Relaxed structures from a DFT study of an O vacancy holding one H in amorphous In-Ga oxide (In:Ga = 1:5)

They can include metastable forms and reference structures, such as a clean host or a free molecule. Learned potentials proposed many of the starting structures, and made any amorphous part.

A periodic cell (Ga60HIn12O107, charge +1), relaxed in HSE06:
180
Lattice="12.9709 0 0 0 12.9709 0 0 0 12.9709" pbc="T T T"
O 8.377 0.28 0.002
O 5.845 1.807 0.076
Ga 0.27 3.248 0.131
O 7.528 8.279 0.103
O 5.769 10.985 0.072
O 9.214 10.685 0.159
Ga 6.516 12.871 0.197
O 6.276 5.29 0.334
O 12.857 6.18 0.337
O 2.416 7.67 0.291
Ga 11.809 7.685 0.331
O 12.682 9.3 0.297
Ga 3.997 1.263 0.36
Ga 9.063 1.974 0.498
Ga 4.713 6.268 0.514
O 0.262 11.707 0.463
O 1.729 4.253 0.723
O 10.295 5.327 0.665
O 2.967 12.806 0.704
Ga 1.215 0.26 0.813
O 7.998 3.356 1.064
In 5.931 3.438 1.48
O 12.147 3.524 1.532
Ga 4.958 11.023 1.728
O 3.829 2.32 1.9
Ga 11.898 5.39 1.9
Ga 0.035 10.418 1.878
Ga 9.568 10.743 1.945
O 5.518 12.796 1.85
O 5.007 7.438 2.029
O 9.941 1.727 2.103
O 4.339 4.954 2.097
O 11.267 7.407 2.114
O 0.361 1.089 2.197
Ga 2.808 3.833 2.195
In 8.901 4.866 2.152
In 7.011 8.314 2.206
In 2.777 8.236 2.271
O 3.485 10.194 2.516
Ga 11.758 2.042 2.595
O 11.289 10.799 2.572
O 8.313 6.772 2.701
O 0.881 8.955 2.74
O 8.927 9.268 2.805
O 6.267 10.191 2.765
O 8.663 12.047 2.952
O 0.325 5.988 3.068
O 0.989 11.535 3.138
O 6.201 2.448 3.274
O 10.64 5.071 3.385
In 4.828 0.945 3.511
Ga 9.849 7.724 3.461
Ga 9.54 0.591 3.602
Ga 4.772 6.328 3.602
Ga 12.74 7.718 3.554
O 11.332 0.46 3.69
O 2.998 6.835 3.756
Ga 0.124 0.024 3.865
O 2.114 3.928 3.935
O 7.749 4.561 3.95
Ga 2.561 11.018 3.931
Ga 7.235 11.259 3.891
O 12.169 2.84 4.265
O 11.329 8.54 4.401
O 3.539 12.474 4.389
Ga 1.565 5.73 4.509
O 6.252 7.478 4.498
Ga 7.25 2.978 4.643
In 10.936 10.552 4.653
O 6.283 12.652 4.662
O 1.262 1.111 4.786
O 8.66 1.709 4.77
Ga 7.601 6.193 4.819
Ga 11.33 4.328 4.877
O 3.857 2.085 5.027
O 5.019 5.174 5.019
Ga 0.865 2.881 5.132
O 9.235 7.044 5.144
O 0.732 7.298 5.185
O 7.682 10.263 5.365
O 12.382 11.862 5.421
Ga 3.842 3.828 5.479
O 2.156 10.281 5.645
O 9.651 12.318 5.64
O 0.045 4.746 5.656
Ga 2.84 0.648 5.754
O 2.575 5.18 6.143
O 6.733 2.338 6.328
In 6.477 8.869 6.324
Ga 5.68 12.166 6.334
Ga 8.064 0.946 6.363
O 10.373 4.241 6.497
Ga 1.42 8.266 6.514
O 10.294 9.901 6.528
O 7.786 5.572 6.59
Ga 0.679 11.204 6.61
O 5.056 10.449 6.716
Ga 9.587 6.096 6.802
Ga 11.084 12.697 6.824
O 1.598 2.541 6.906
O 3.223 8.217 6.856
Ga 8.721 10.978 6.87
O 4.35 0.275 6.981
In 4.178 6.314 6.976
O 11.334 6.817 6.953
O 0.089 9.464 7.029
O 1.819 12.614 6.979
O 11.712 1.47 7.087
Ga 12.832 5.785 7.187
O 7.319 12.455 7.208
O 4.423 3.852 7.327
Ga 11.378 8.63 7.26
Ga 3.329 10.051 7.269
Ga 10.497 2.738 7.599
O 5.837 7.365 7.574
O 9.038 1.549 7.821
Ga 5.921 2.965 7.887
O 7.74 9.758 7.927
O 0.933 7.093 7.957
O 12.489 12.02 7.992
In 0.636 0.974 8.11
In 2.324 4.036 8.154
O 9.874 11.943 8.244
O 0.115 4.592 8.569
In 7.204 6.145 8.554
O 9.195 6.704 8.597
H 5.104 11.18 8.707
Ga 4.042 0.418 8.778
O 7.183 4.014 8.775
O 3.326 5.773 8.848
O 11.125 8.812 9.105
O 5.241 1.761 9.165
Ga 8.883 0.275 9.327
O 10.345 3.141 9.418
In 11.504 10.869 9.373
O 4.717 11.741 9.388
O 2.387 0.696 9.468
Ga 1.994 6.834 9.451
Ga 7.744 10.084 9.688
Ga 2.299 10.202 9.721
Ga 8.507 3.249 9.826
O 12.95 1.65 9.968
Ga 10.142 7.496 10.055
O 2.28 3.536 10.172
O 2.525 8.368 10.221
O 7.764 1.629 10.279
Ga 12.629 5.078 10.28
O 0.574 10.591 10.363
O 8.28 11.716 10.382
O 10.271 0.472 10.61
O 10.963 5.826 10.605
O 6.653 6.534 10.568
O 8.62 8.712 10.598
O 6.141 9.704 10.555
Ga 11.302 2.05 10.732
Ga 1.749 1.817 10.818
Ga 5.976 1.758 10.927
O 1.07 6.104 10.886
O 5.578 3.679 11.053
O 8.523 4.477 11.219
Ga 3.736 3.896 11.271
Ga 5.095 11.144 11.261
O 3.37 10.393 11.389
O 11.059 11.058 11.365
Ga 6.495 8.133 11.512
O 5.621 12.949 11.485
O 12.306 3.786 11.561
Ga 6.799 4.994 11.58
O 3.437 2.119 11.815
Ga 9.496 12.105 11.797
Ga 3.302 8.583 11.87
Ga 10.306 4.596 11.979
O 10.524 7.966 12.042
Ga 12.749 10.651 12.015
O 10.226 2.652 12.206
O 3.503 5.441 12.253
O 4.88 7.819 12.331
Ga 9.079 8.987 12.402
O 0.847 1.605 12.495
Ga 1.656 5.977 12.705

A periodic cell (Ga60HIn12O107, charge +1), relaxed in r2SCAN:
180
Lattice="12.9709 0 0 0 12.9709 0 0 0 12.9709" pbc="T T T"
O 8.425 0.27 0.02
O 5.855 1.76 0.082
Ga 0.259 3.27 0.142
O 7.531 8.276 0.145
O 5.807 10.979 0.111
O 9.217 10.686 0.156
Ga 6.561 12.828 0.201
O 12.861 6.185 0.329
Ga 11.858 7.729 0.321
O 12.78 9.322 0.278
Ga 4.003 1.263 0.366
O 6.289 5.302 0.392
O 2.436 7.603 0.361
Ga 9.066 1.981 0.488
O 0.234 11.77 0.491
Ga 4.71 6.269 0.559
O 1.733 4.248 0.747
O 10.296 5.356 0.672
O 2.984 12.813 0.759
Ga 1.233 0.289 0.86
O 7.983 3.367 1.006
In 5.927 3.43 1.495
O 12.136 3.556 1.545
Ga 4.974 11.012 1.755
O 3.861 2.338 1.901
Ga 11.901 5.431 1.9
Ga 0.056 10.434 1.881
Ga 9.565 10.756 1.94
O 5.573 12.777 1.891
O 9.917 1.817 2.127
In 8.899 4.851 2.145
O 4.333 4.962 2.146
O 11.304 7.446 2.109
O 5.002 7.45 2.077
O 0.41 1.164 2.246
Ga 2.806 3.83 2.221
In 2.794 8.235 2.325
In 7.019 8.319 2.257
O 3.491 10.206 2.541
Ga 11.756 2.072 2.598
O 11.297 10.791 2.559
O 8.346 6.776 2.708
O 0.893 8.981 2.784
O 6.272 10.197 2.83
O 8.962 9.292 2.866
O 8.667 12.066 2.966
O 0.35 5.996 3.074
O 1.008 11.582 3.114
O 6.25 2.433 3.282
O 10.642 5.136 3.405
In 4.89 0.92 3.532
Ga 9.87 7.697 3.478
O 11.322 0.456 3.632
Ga 9.524 0.638 3.591
Ga 4.78 6.318 3.639
Ga 12.755 7.726 3.578
O 3.006 6.828 3.823
Ga 0.113 0.036 3.865
O 7.747 4.563 3.949
Ga 2.556 11.022 3.947
Ga 7.245 11.281 3.94
O 2.114 3.904 3.966
O 12.147 2.843 4.283
O 11.333 8.514 4.446
O 3.547 12.484 4.422
Ga 1.568 5.723 4.537
O 6.271 7.468 4.498
In 10.831 10.525 4.617
Ga 7.254 2.991 4.684
O 8.686 1.75 4.793
Ga 7.61 6.18 4.846
O 6.335 12.685 4.771
O 1.231 1.079 4.886
Ga 11.322 4.352 4.887
O 3.917 2.092 5.04
O 5.043 5.161 5.063
Ga 0.843 2.888 5.153
O 9.222 7.065 5.188
O 0.715 7.279 5.23
O 7.756 10.261 5.377
O 12.316 11.859 5.392
Ga 3.844 3.83 5.521
O 2.064 10.262 5.611
Ga 2.894 0.71 5.747
O 0.044 4.74 5.676
O 9.581 12.373 5.669
O 2.575 5.165 6.177
Ga 8.056 0.875 6.336
O 6.712 2.294 6.34
In 6.516 8.85 6.306
Ga 5.662 12.128 6.432
O 10.339 4.245 6.489
Ga 1.453 8.304 6.502
O 10.298 9.931 6.542
O 5.059 10.388 6.538
Ga 0.58 11.112 6.539
O 7.773 5.54 6.611
Ga 9.579 6.085 6.832
O 3.268 8.197 6.783
Ga 11.052 12.704 6.819
O 1.612 2.542 6.913
Ga 8.712 10.97 6.928
O 1.784 12.592 6.947
In 4.202 6.31 6.991
O 11.336 6.797 6.985
O 4.266 0.178 7.096
O 11.672 1.494 7.059
O 0.051 9.426 7.056
Ga 12.882 5.823 7.199
Ga 11.342 8.613 7.261
O 7.3 12.436 7.309
O 4.413 3.805 7.374
Ga 3.433 9.981 7.352
Ga 10.426 2.745 7.587
O 5.849 7.384 7.604
H 2.382 12.174 7.59
O 9.002 1.533 7.816
Ga 5.924 2.916 7.913
O 0.989 7.128 7.971
O 7.746 9.727 7.956
O 12.522 12.054 7.956
In 0.536 1.088 8.114
In 2.334 4.049 8.21
O 9.899 11.947 8.253
O 0.145 4.609 8.581
In 7.188 6.139 8.589
O 9.185 6.712 8.613
O 7.167 3.998 8.794
O 3.363 5.795 8.885
Ga 4.036 0.365 8.954
O 11.114 8.832 9.112
O 5.279 1.694 9.208
Ga 8.86 0.272 9.33
O 2.312 0.888 9.341
O 10.331 3.158 9.411
In 11.556 10.888 9.372
Ga 2.073 6.941 9.465
Ga 7.682 10.088 9.715
O 4.053 11.664 9.718
Ga 8.502 3.273 9.851
Ga 2.517 10.417 9.906
O 12.905 1.69 10.008
Ga 10.136 7.518 10.065
O 2.687 8.478 10.204
O 7.8 1.643 10.328
O 2.239 3.606 10.26
Ga 12.684 5.146 10.294
O 0.691 10.727 10.368
O 8.305 11.701 10.385
O 10.277 0.464 10.598
O 10.992 5.865 10.595
O 6.639 6.532 10.605
O 8.581 8.704 10.625
O 6.083 9.719 10.59
Ga 11.258 2.062 10.738
Ga 1.718 1.858 10.827
O 1.109 6.214 10.896
Ga 6.013 1.742 10.974
O 5.607 3.67 11.098
O 8.55 4.52 11.228
Ga 3.761 3.882 11.299
Ga 5.008 11.147 11.328
O 11.117 11.056 11.375
O 5.757 12.892 11.436
Ga 6.489 8.145 11.542
O 12.319 3.858 11.58
Ga 6.819 5.005 11.634
O 3.471 2.06 11.768
O 3.316 10.363 11.76
Ga 9.534 12.092 11.791
Ga 10.349 4.636 11.977
O 10.549 7.997 12.047
Ga 3.299 8.547 11.956
Ga 12.834 10.707 12.012
O 10.249 2.673 12.219
O 3.525 5.417 12.285
O 4.896 7.794 12.384
Ga 9.075 8.976 12.424
O 0.862 1.627 12.522
Ga 1.672 5.959 12.722

A periodic cell (Ga60HIn12O107, charge +1), relaxed in HSE06:
180
Lattice="12.9709 0 0 0 12.9709 0 0 0 12.9709" pbc="T T T"
O 8.409 0.276 0.012
O 5.842 1.77 0.078
Ga 0.256 3.276 0.146
O 7.525 8.286 0.132
O 5.798 11.002 0.111
O 9.238 10.689 0.156
Ga 6.546 12.844 0.199
O 12.86 6.193 0.337
Ga 11.841 7.722 0.328
O 12.735 9.329 0.289
Ga 3.99 1.279 0.366
O 6.281 5.263 0.366
O 2.445 7.604 0.361
Ga 9.079 1.973 0.499
O 0.243 11.758 0.497
Ga 4.719 6.25 0.56
O 10.291 5.341 0.676
O 2.97 12.833 0.748
Ga 1.22 0.292 0.848
O 1.724 4.257 0.76
O 8.002 3.34 1.073
In 5.936 3.418 1.495
O 12.136 3.547 1.549
Ga 4.981 11.017 1.76
O 3.857 2.346 1.899
Ga 11.899 5.422 1.904
Ga 0.041 10.436 1.889
Ga 9.566 10.751 1.946
O 5.559 12.785 1.89
O 9.957 1.736 2.106
O 4.349 4.96 2.143
O 5.018 7.44 2.067
O 11.292 7.426 2.11
O 0.393 1.137 2.245
Ga 2.817 3.843 2.22
In 8.903 4.858 2.157
In 7.021 8.313 2.238
In 2.794 8.243 2.316
Ga 11.765 2.069 2.615
O 3.501 10.203 2.552
O 11.288 10.813 2.58
O 8.332 6.769 2.712
O 0.89 8.973 2.757
O 8.952 9.268 2.815
O 6.283 10.19 2.813
O 8.669 12.048 2.977
O 0.334 5.995 3.086
O 0.995 11.566 3.137
O 6.218 2.449 3.295
O 10.643 5.101 3.397
In 4.885 0.921 3.533
Ga 9.866 7.708 3.465
Ga 9.542 0.608 3.598
Ga 4.784 6.327 3.637
Ga 12.756 7.728 3.57
O 11.337 0.488 3.711
O 3.006 6.829 3.791
Ga 0.125 0.04 3.876
Ga 2.555 11.022 3.948
Ga 7.242 11.267 3.94
O 2.126 3.916 3.968
O 7.758 4.555 3.964
O 12.177 2.864 4.284
O 11.333 8.534 4.411
O 3.536 12.493 4.405
Ga 1.57 5.735 4.535
O 6.278 7.462 4.507
In 10.875 10.534 4.643
Ga 7.256 2.98 4.676
O 8.66 1.711 4.777
Ga 7.625 6.182 4.838
O 6.305 12.658 4.753
O 1.242 1.09 4.887
Ga 11.339 4.36 4.889
O 3.915 2.094 5.052
O 5.025 5.177 5.066
Ga 0.861 2.898 5.156
O 9.249 7.044 5.165
O 0.732 7.302 5.21
O 7.747 10.246 5.375
O 12.337 11.856 5.418
Ga 3.843 3.838 5.521
O 2.075 10.274 5.618
Ga 2.898 0.703 5.74
O 0.048 4.763 5.681
O 9.608 12.343 5.669
O 2.575 5.172 6.174
Ga 8.052 0.886 6.344
O 6.723 2.306 6.345
In 6.507 8.85 6.309
Ga 5.662 12.117 6.424
O 10.358 4.245 6.492
Ga 1.452 8.304 6.503
O 10.299 9.911 6.541
O 5.061 10.379 6.546
O 7.797 5.563 6.61
Ga 0.598 11.115 6.562
Ga 9.594 6.095 6.826
O 3.263 8.198 6.782
Ga 11.062 12.698 6.827
O 1.587 2.563 6.926
Ga 8.721 10.963 6.913
In 4.192 6.318 6.99
O 11.342 6.811 6.991
O 1.784 12.608 6.955
O 4.261 0.153 7.095
O 11.674 1.485 7.078
O 0.057 9.428 7.055
Ga 12.877 5.824 7.209
Ga 11.352 8.621 7.286
O 7.306 12.433 7.277
O 4.406 3.809 7.372
Ga 3.429 9.982 7.35
Ga 10.435 2.745 7.587
O 5.855 7.365 7.585
H 2.386 12.196 7.59
O 9.017 1.525 7.808
Ga 5.916 2.925 7.911
O 0.984 7.133 7.968
O 7.74 9.74 7.952
O 12.532 12.052 7.974
In 0.536 1.096 8.122
In 2.33 4.06 8.204
O 9.91 11.942 8.253
O 0.146 4.631 8.597
In 7.204 6.146 8.573
O 9.193 6.724 8.611
O 7.166 4.007 8.785
O 3.344 5.805 8.868
Ga 4.025 0.361 8.951
O 11.124 8.843 9.129
O 5.271 1.689 9.192
Ga 8.875 0.271 9.326
O 2.304 0.888 9.345
O 10.321 3.153 9.407
In 11.564 10.894 9.381
Ga 2.058 6.942 9.464
Ga 7.685 10.092 9.71
O 4.038 11.669 9.732
Ga 8.495 3.271 9.843
Ga 2.513 10.415 9.923
O 12.898 1.697 10.008
Ga 10.135 7.524 10.071
O 2.25 3.601 10.24
O 2.678 8.472 10.207
O 7.79 1.642 10.298
Ga 12.675 5.152 10.307
O 0.693 10.716 10.388
O 8.31 11.705 10.376
O 10.266 0.476 10.607
O 10.982 5.864 10.605
O 6.659 6.533 10.589
O 8.588 8.717 10.622
O 6.094 9.725 10.598
Ga 11.252 2.068 10.737
Ga 1.711 1.867 10.824
O 1.108 6.21 10.901
Ga 6.01 1.739 10.954
O 5.595 3.664 11.072
O 8.535 4.497 11.233
Ga 3.754 3.882 11.295
Ga 5.009 11.15 11.329
O 11.121 11.085 11.368
O 5.745 12.903 11.437
Ga 6.489 8.141 11.532
O 12.315 3.861 11.586
Ga 6.803 4.999 11.605
O 3.452 2.075 11.775
O 3.332 10.341 11.759
Ga 9.523 12.099 11.791
Ga 3.31 8.53 11.947
Ga 10.335 4.633 11.981
Ga 12.821 10.704 12.022
O 10.533 7.994 12.055
O 10.243 2.676 12.218
O 3.518 5.403 12.297
O 4.9 7.761 12.364
Ga 9.069 8.986 12.42
O 0.854 1.636 12.52
Ga 1.669 5.963 12.73
